Relaxed structures: amorphous Ta53Pb24Bi23 oxide

A learned potential made each cell by melting and quenching, and DFT then relaxed it at 0 K.

A cell of the glass, with its volume free (Bi8O65Pb8Ta18), relaxed in r2SCAN+rVV10:
99
Lattice="11.4687 0 0 0 11.4687 0 0 0 11.4687" pbc="T T T"
O 4.567 8.002 0.029
O 9.383 5.465 0.127
Bi 10.871 9.875 0.225
O 6.773 6.479 0.255
O 10.56 1.03 0.492
Pb 3.892 1.368 0.569
O 5.034 10.912 0.744
O 1.845 4.71 0.788
O 6.714 9.047 0.943
O 10.548 7.871 1.203
O 1.204 10.513 1.173
O 7.832 0.364 1.409
O 2.228 7.547 1.381
Pb 7.751 4.598 1.565
Ta 5.68 7.329 1.636
O 4.336 5.879 1.662
Ta 2.548 5.759 2.132
Ta 9.416 0.984 2.261
O 9.289 2.851 2.309
O 1.914 1.831 2.54
O 10.406 10.674 2.461
Bi 6.486 10.512 2.636
O 4.762 1.732 2.731
Bi 0.168 3.378 2.771
Ta 10.6 7.056 2.823
O 4.904 8.662 2.871
Ta 1.03 11.441 2.871
O 9.21 5.884 2.995
O 6.538 6.363 2.96
O 0.705 6.055 3.133
O 2.825 11.033 3.273
O 11.143 1.388 3.387
O 2.43 4.15 3.394
O 8.185 9.37 3.451
Ta 3.422 2.46 3.816
Bi 2.917 8.923 3.774
O 8.738 0.373 3.991
O 2.906 6.442 4.212
O 10.392 8.272 4.203
Pb 6.699 2.731 4.349
O 0.42 10.366 4.345
Ta 9.819 10.236 4.479
O 4.699 3.639 4.626
Pb 7.845 7.377 4.602
O 0.236 4.003 4.871
Ta 1.528 5.354 5.211
O 2.818 1.552 5.306
O 3.85 9.18 5.585
O 7.367 4.625 5.743
Pb 4.707 5.813 5.685
O 6.086 1.187 5.891
O 8.773 9.274 6.027
O 10.252 11.291 6.088
O 2.725 4.613 6.369
O 0.742 6.61 6.394
O 9.539 6.364 6.603
Pb 9.05 2.067 6.834
O 7.149 7.32 7.242
O 6.409 10.212 7.249
Ta 7.86 5.48 7.303
Bi 2.519 1.623 7.415
O 1.261 11.357 7.374
Bi 2.974 9.254 7.456
O 3.888 11.394 7.507
Ta 5.745 0.512 7.569
O 0.074 8.985 7.589
Ta 10.809 7.123 7.732
O 4.125 7.351 7.682
Ta 7.923 9.147 7.713
Ta 10.984 10.802 7.816
O 9.09 4.093 7.964
O 6.197 4.779 8.183
O 7.119 1.777 8.341
O 4.663 2.168 8.326
O 10.632 1.442 8.369
O 8.991 10.627 8.379
O 9.389 8.108 8.651
O 10.97 5.856 9.09
O 8.159 6.018 9.339
Ta 5.819 3.216 9.434
Bi 5.089 6.518 9.368
O 5.847 11.205 9.617
O 6.823 8.748 9.68
O 11.375 11.017 9.78
Ta 9.379 4.554 9.935
O 4.422 4.371 10.028
Pb 1.903 4.491 9.982
O 2.749 6.717 10.017
O 3.578 9.607 10.034
O 1.662 1.825 10.117
Ta 11.351 1.475 10.207
O 10.801 3.323 10.349
O 7.809 3.513 10.254
Pb 7.798 0.89 10.453
O 0.795 8.61 10.574
Bi 8.413 7.563 10.833
Ta 5.419 9.754 10.784
O 5.824 2.133 10.987
Ta 2.524 8.211 11.044

A cell of the glass, with its volume free (Bi8O65Pb8Ta18), relaxed in r2SCAN+rVV10:
99
Lattice="11.4339 0 0 0 11.4339 0 0 0 11.4339" pbc="T T T"
O 8.05 5.092 0.011
Ta 10.525 1.898 0.074
Bi 6.232 3.109 0.198
O 11.245 3.892 0.184
Bi 2.227 2.861 0.453
O 0.382 9.727 0.991
O 3.325 0.81 1.146
O 0.615 1.151 1.174
O 3.751 6.444 1.302
O 6.297 6.472 1.539
Pb 1.344 7.43 1.488
Bi 4.839 8.656 1.485
Ta 1.724 10.901 1.526
O 9.573 2.405 1.617
O 6.357 1.664 1.767
Pb 7.631 11.334 1.752
O 4.905 3.877 2.035
Pb 9.807 4.661 2.114
O 2.92 9.419 2.075
O 2.493 2.806 2.707
O 0.76 5.077 2.806
Ta 5.042 5.697 2.808
O 5.886 10.204 2.868
Bi 4.504 1.772 2.996
O 1.438 11.084 3.406
O 4.941 7.718 3.538
Pb 10.724 0.949 3.573
O 3.373 5.356 3.8
O 8.198 0.457 3.864
Ta 1.902 4.157 3.893
O 6.341 5.074 4.108
O 0.214 2.891 4.331
O 9.266 3.943 4.383
Pb 1.831 9.037 4.414
Ta 5.545 9.435 4.569
O 4.049 2.751 4.938
O 3.823 9.661 5.291
O 6.901 2.383 5.448
Ta 7.81 4.808 5.381
O 6.691 8.35 5.501
O 8.414 6.477 5.636
O 6.184 11.03 5.565
Ta 7.846 0.644 5.681
O 10.969 5.694 5.703
O 9.892 0.852 5.836
Ta 10.787 3.847 5.802
O 1.561 4.228 5.848
O 0.069 9.395 5.946
Ta 5.267 3.171 6.315
O 8.678 10.27 6.412
O 2.057 6.791 6.546
O 4.11 4.707 6.73
O 9.079 4.031 6.82
O 6.619 4.571 6.889
Ta 10.583 10.745 6.992
O 1.065 0.213 7.054
Bi 0.063 7.242 7.057
Pb 4.325 7.538 7.102
Bi 8.047 8.259 7.129
Bi 3.833 11.281 7.276
O 11.309 2.867 7.357
Ta 2.424 4.912 7.485
O 4.948 1.985 7.607
O 7.935 1.174 7.683
O 3.214 9.317 8.04
O 6.195 8.865 8.14
O 2.179 3.229 8.305
O 10.263 9.392 8.315
Ta 0.938 1.642 8.352
O 10.563 0.576 8.559
O 0.907 5.706 8.585
Bi 8.132 4.301 8.801
O 3.473 6.103 8.798
O 2.746 0.71 9.012
O 7.411 6.379 9.117
O 5.072 11.009 9.098
O 9.967 5.214 9.295
Ta 8.493 0.843 9.423
Pb 1.601 9.308 9.497
O 7.902 10.391 9.613
Ta 6.211 9.483 9.915
O 9.408 2.513 10.023
O 0.712 1.948 10.235
Ta 0.075 5.308 10.311
O 7.02 1.412 10.376
O 5.121 7.842 10.443
Ta 4.01 0.371 10.58
O 5.319 5.284 10.743
Ta 3.618 6.306 10.691
Pb 9.846 9.245 10.728
O 4.301 2.267 10.801
O 2.112 5.08 10.904
O 2.491 7.829 10.926
Ta 6.886 6.457 10.977
O 2.546 10.634 11.024
O 9.714 0.219 11.1
O 7.449 8.371 11.113
O 11.189 6.85 11.227
O 5.36 10.57 11.405

A cell of the glass, with its volume free (Bi8O65Pb8Ta18), relaxed in r2SCAN+rVV10:
99
Lattice="11.468 0 0 0 11.468 0 0 0 11.468" pbc="T T T"
Ta 4.768 3.186 0.039
Ta 11.277 4.314 0.208
Ta 6.677 8.354 0.197
Bi 8.839 0.15 0.275
O 3.753 5.208 0.278
O 4.61 1.376 0.429
O 2.655 7.839 0.43
O 2.672 3.053 0.586
O 11.147 9.739 0.633
Ta 1.568 1.511 0.702
O 7.653 9.779 0.916
O 1.178 5.465 1.06
O 5.505 7.431 1.331
O 4.766 10.191 1.428
Pb 8.076 5.489 1.539
O 10.042 4.072 1.64
O 0.118 0.776 1.842
O 4.829 3.842 1.893
O 2.143 10.186 2.003
O 8.067 0.923 2.065
Ta 2.845 4.416 2.158
Bi 3.682 8.18 2.219
O 9.952 6.717 2.274
Ta 0.31 10.187 2.299
O 2.544 1.222 2.487
O 1.123 3.333 2.596
Ta 3.934 11.37 2.694
O 2.845 6.105 2.945
O 9.623 9.914 2.937
Bi 7.374 10.764 3.176
O 7.781 7.632 3.296
O 5.43 0.771 3.382
O 0.274 8.592 3.381
Ta 9.787 8.113 3.56
Ta 0.522 1.752 3.682
Bi 10.484 4.789 3.687
O 3.425 3.683 3.877
Pb 5.734 3.272 3.991
O 8.386 5.069 4.063
O 0.389 11.341 4.111
O 10.335 2.445 4.165
O 3.63 10.279 4.168
O 5.811 5.548 4.749
Ta 7.254 6.66 4.89
O 10.697 6.86 4.948
O 1.571 2.177 5.177
Bi 1.733 6.914 5.155
O 8.134 11.42 5.155
O 8.996 8.545 5.364
O 1.013 4.829 5.457
Ta 2.659 3.716 5.684
Bi 8.513 1.912 5.835
O 6.205 8.041 5.79
O 3.306 5.588 5.992
O 4.335 2.674 6.136
Pb 11.067 10.631 6.118
Pb 3.856 10.396 6.4
O 8.257 6.316 6.533
O 10.383 1.358 6.667
Ta 9.97 7.299 6.784
O 3.111 8.203 6.853
Pb 7.555 9.782 6.906
O 1.671 10.895 6.991
O 0.578 7.637 7.051
Pb 4.881 6.607 7.216
O 2.527 3.494 7.605
O 8.179 0.839 7.887
O 9.43 8.672 7.931
O 10.239 5.881 8.016
Ta 4.234 2.472 8.107
O 6.07 3.186 8.108
O 8.593 3.211 8.174
Bi 0.856 4.998 8.215
O 2.996 1.019 8.515
O 11.281 3.237 8.541
Ta 1.93 8.215 8.5
Ta 10.103 1.867 8.572
O 5.468 0.943 8.696
Ta 1.621 11.209 8.936
Pb 8.263 5.292 9.015
O 0.549 9.515 9.007
O 11.318 0.483 9.104
O 2.997 9.727 9.098
Ta 7.155 1.96 9.202
O 3.135 6.77 9.205
O 4.028 3.411 9.748
O 0.855 7.199 9.875
O 5.908 9.017 10.118
O 9.001 1.873 10.2
O 1.333 4.668 10.256
Pb 10.404 8.355 10.399
O 7.001 0.383 10.542
Bi 4.933 11.041 10.508
O 10.032 5.119 10.632
O 6.526 3.153 10.775
O 1.995 0.27 10.874
Ta 2.375 6.244 10.961
O 7.929 7.105 11.182
O 0.143 2.456 11.329

A cell of the glass, with its volume free (Bi8O66Pb9Ta18), relaxed in r2SCAN+rVV10:
101
Lattice="11.7648 0 0 0 11.7648 0 0 0 11.7648" pbc="T T T"
O 8.31 9.391 0.134
Pb 6.091 10.419 0.108
O 11.005 4.97 0.268
O 2.123 9.871 0.423
Ta 8.122 2.254 0.503
O 4.051 6.378 0.617
O 8.705 4.159 0.66
O 7.377 0.486 0.938
O 6.668 5.953 0.925
Ta 7.781 7.524 0.88
O 11.429 9.582 0.862
O 4.757 1.176 1.012
Bi 9.699 11.03 1.218
Pb 4.065 3.742 1.368
O 1.873 4.414 1.504
Pb 0.302 2.039 1.682
O 9.499 1.856 2.005
Ta 10.241 5.068 2.048
Ta 1.141 10.528 1.963
O 9.05 6.646 2.114
Bi 3.973 7.883 2.165
O 6.965 2.682 2.266
O 6.867 8.441 2.262
O 2.392 0.148 2.41
Ta 5.876 0.958 2.444
O 11.466 11.636 2.482
O 11.593 6.299 2.647
O 5.781 10.837 2.552
O 9.252 9.886 2.938
O 11.519 3.91 3.061
Pb 6.777 5.114 3.094
O 2.309 6.922 3.074
Ta 1.592 5.176 3.221
O 8.968 4.185 3.285
O 1.453 9.324 3.352
O 5.052 6.887 3.623
O 3.376 4.595 3.736
O 7.558 0.714 3.819
O 4.546 1.542 3.76
Ta 8.73 2.231 3.789
Bi 7.311 9.861 3.873
O 1.481 2.189 4.015
Pb 10.521 8.127 3.969
Ta 2.798 0.828 4.297
O 10.383 1.87 4.564
O 3.784 10.788 4.669
O 8.402 7.981 5.041
O 1.081 4.809 5.067
O 1.309 11.454 5.094
Ta 0.013 3.199 5.173
Bi 3.994 6.157 5.297
Ta 1.784 9.564 5.282
O 7.927 2.962 5.47
O 3.32 8.339 5.614
O 5.959 8.769 5.787
O 10.329 4.204 5.877
O 0.314 8.783 5.937
O 6.057 6.025 5.977
O 3.167 1.329 6.154
Pb 5.526 2.249 6.232
Ta 4.601 9.983 6.255
Ta 7.34 7.347 6.456
O 5.712 11.576 6.599
O 0.562 2.397 6.73
Ta 8.713 4.09 6.914
O 2.685 10.265 6.963
O 8.597 5.974 7.08
Bi 1.584 0.577 7.385
O 6.832 3.981 7.669
O 7.445 8.273 8.052
O 4.888 9.817 8.183
O 4.315 3.333 8.411
O 9.394 3.357 8.427
O 6.318 1.595 8.452
Ta 5.938 11.458 8.638
Pb 2.647 8.449 8.667
O 2.265 1.67 9.226
Ta 6.064 3.474 9.297
O 7.408 10.759 9.548
O 4.3 6.955 9.603
O 1.885 10.519 9.628
Pb 10.95 1.054 9.717
Bi 8.771 8.982 9.724
Ta 2.922 3.414 9.806
O 1.694 4.753 9.77
O 4.785 0.03 10.017
O 6.84 5.218 9.989
O 10.603 10.489 10
O 0.574 8.121 10.173
Bi 9.228 5.001 10.489
O 4.606 4.279 10.644
Ta 0.489 9.857 10.788
O 6.901 2.668 10.852
Ta 5.366 6.285 10.898
O 9.004 7.029 11.108
Bi 2.847 0.371 11.16
O 9.51 1.674 11.176
O 6.372 7.9 11.169
O 0.545 0.205 11.505
O 2.762 2.641 11.526
Pb 1.233 6.135 11.609

A cell of the glass, with its volume free (Bi8O65Pb8Ta18), relaxed in r2SCAN+rVV10:
99
Lattice="11.5947 0 0 0 11.5947 0 0 0 11.5947" pbc="T T T"
Ta 10.733 5.813 0.107
O 0.927 1.626 0.214
O 5.805 5.793 0.17
O 3.2 6.97 0.439
Ta 4.001 5.362 0.644
O 8.991 5.742 0.604
O 5.155 3.15 0.694
O 0.546 10.87 0.945
O 2.182 4.26 1.182
O 9.991 9.138 1.178
O 3.17 11.585 1.155
Ta 4.57 1.36 1.277
Pb 7.165 4.463 1.539
O 9.555 0.752 1.651
Ta 11.357 0.911 1.754
O 0.089 5.9 1.763
O 5.935 0.556 2.178
O 11.443 2.853 2.295
Bi 3.635 9.384 2.426
O 4.346 5.143 2.524
Ta 0.769 4.389 2.725
O 3.75 2.211 2.761
O 5.067 8.094 3.374
O 1.873 8.76 3.449
O 0.273 0.452 3.464
O 7.025 5.924 3.515
Pb 10.048 9.492 3.537
Bi 7.357 1.431 3.833
O 6.119 3.426 3.768
O 2.207 3.905 3.835
O 8.007 8.568 3.853
Ta 4.164 3.906 3.962
O 3.806 10.793 4.111
O 8.624 3.293 4.174
Bi 2.505 0.911 4.343
O 11.352 4.835 4.258
O 11.087 7.63 4.53
Ta 6.515 7.757 4.49
Ta 7.522 4.705 4.915
Pb 10.707 2.407 5.161
Ta 1.385 8.474 5.236
O 4.212 2.261 5.288
O 4.09 5.071 5.398
O 9.015 0.772 5.478
O 9.123 5.518 5.52
Ta 10.926 6.111 5.701
O 6.073 9.036 5.847
O 6.494 1.121 5.863
O 1.337 6.602 5.852
O 0.317 9.811 5.858
O 6.695 6.405 5.97
O 2.991 8.788 6.208
O 6.663 3.751 6.326
Bi 4.446 10.305 6.362
O 2.211 0.32 6.473
O 2.134 3.171 6.615
Ta 5.231 2.507 6.894
Ta 8.152 1.421 7.078
O 11.412 4.818 7.127
O 9.137 2.996 7.161
Bi 2.765 5.352 7.188
O 10.355 7.359 7.179
O 11.562 1.711 7.457
Ta 1.965 1.724 7.72
O 4.67 4.032 7.904
Pb 11.216 10.96 7.973
Bi 6.229 5.925 8.091
O 4.343 6.775 8.111
Pb 7.792 9.317 8.108
O 3.953 1.593 8.164
O 6.571 1.849 8.23
O 8.909 0.293 8.32
O 5.549 10.061 8.474
Bi 10.777 3.493 8.609
O 1.255 7.144 8.719
Ta 11.034 7.268 8.92
O 1.45 3.238 9.204
O 1.444 0.539 9.34
O 7.156 7.551 9.286
O 10.27 8.94 9.474
O 10.267 5.694 9.66
Pb 3.132 8.084 9.845
Bi 4.973 2.728 10.023
O 3.569 10.8 10.23
Ta 5.509 10.542 10.305
O 7.474 10.38 10.374
O 3.368 4.443 10.592
O 1.303 9.686 10.611
O 10.398 11.208 10.616
Pb 8.517 0.707 10.795
O 3.198 1.864 11.032
Ta 1.99 11.482 11.045
O 5.598 0.752 11.063
Ta 1.764 3.298 11.095
O 11.397 7.493 11.101
O 11.59 4.132 11.262
Ta 11.018 9.576 11.317
O 5.275 9.098 11.444
Pb 7.234 7.839 11.536

A cell of the glass, with its volume free (Bi7O66Pb8Ta19), relaxed in r2SCAN+rVV10:
100
Lattice="11.5306 0 0 0 11.5306 0 0 0 11.5306" pbc="T T T"
O 6.36 6.57 0.018
Bi 9.773 10.67 0.005
O 1.309 2.741 0.149
O 8.067 1.07 0.158
O 4.413 8.476 0.185
O 10.057 2.976 0.329
Ta 6.361 8.533 0.29
O 3.63 11.213 0.376
O 11.466 9.55 0.869
O 5.993 10.386 1.005
O 8.15 8.34 1.151
Ta 11.438 2.175 1.309
Ta 0.818 7.916 1.253
O 1.368 0.699 1.453
O 10.672 7.029 1.577
Pb 3.786 5.833 1.675
O 2.266 9.288 1.816
Ta 4.042 9.872 1.756
O 10.315 0.645 1.877
O 8.143 5.825 2.074
O 5.88 3.713 2.232
O 5.183 8.346 2.557
Pb 8.168 0.94 2.658
Ta 9.204 7.732 2.736
Pb 4.069 2.298 2.816
O 0.339 3.091 2.849
O 1.748 7.077 2.803
O 8.795 3.18 3.086
Ta 7.305 4.455 3.105
Pb 0.38 10.733 3.069
O 2.749 4.173 3.239
O 10.046 9.279 3.172
O 4.076 11.033 3.217
O 7.684 8.15 3.885
O 9.657 6.365 4.106
O 6.406 5.812 4.206
Ta 5.897 7.89 4.306
Ta 1.237 3.951 4.388
O 9.333 1.081 4.618
O 3.949 7.228 4.7
Ta 2 7.568 4.699
O 2.346 9.397 4.707
O 0.833 5.715 4.761
O 4.549 2.488 4.927
O 7.365 3.56 4.943
O 5.684 9.624 4.967
O 11.054 3.377 5.201
O 0.145 8.099 5.237
Ta 9.246 2.913 5.256
Bi 3.938 10.661 5.495
Ta 10.622 6.63 5.699
O 2.14 3.223 5.881
O 6.036 7.35 6.325
O 9.158 4.785 6.444
O 4.439 5.075 6.429
Bi 6.763 5.054 6.415
Pb 9.197 11.345 6.521
Ta 3.994 3.139 6.594
O 2.254 6.952 6.563
O 9.208 2.07 6.93
Ta 4.132 7.101 6.925
O 9.382 7.416 6.861
O 6.924 0.206 7.038
O 4.015 9.025 7.054
O 5.921 3.082 7.301
O 11.332 5.724 7.291
O 4.139 1.306 7.381
O 11.5 0.236 7.571
Pb 7.559 8.551 7.911
Ta 5.931 1.267 8.113
Bi 11.243 2.413 8.231
Ta 9.522 5.659 8.29
O 0.822 8.962 8.358
O 3.454 3.7 8.513
O 7.772 6.346 8.713
O 4.319 6.829 8.743
Bi 1.056 6.728 8.987
Ta 0.268 10.578 9.009
O 9.355 4.067 9.247
O 1.531 1.813 9.403
O 9.772 1.524 9.479
O 10.502 6.697 9.545
Pb 3.97 9.446 9.494
O 10.054 9.99 9.482
O 5.381 11.499 9.513
O 6.881 2.14 9.577
O 0.938 4.516 9.563
Pb 5.463 5.049 9.874
O 2.073 10.78 9.867
Ta 2.428 3.539 10.083
O 6.806 9.001 10.137
Ta 8.582 2.533 10.556
O 0.017 0.197 10.81
O 3.573 1.93 10.852
Ta 2.043 0.73 11.143
O 3.501 4.725 11.192
O 7.6 4.056 11.302
O 1.496 7.185 11.283
Bi 5.59 0.836 11.429
Bi 8.477 5.958 11.472
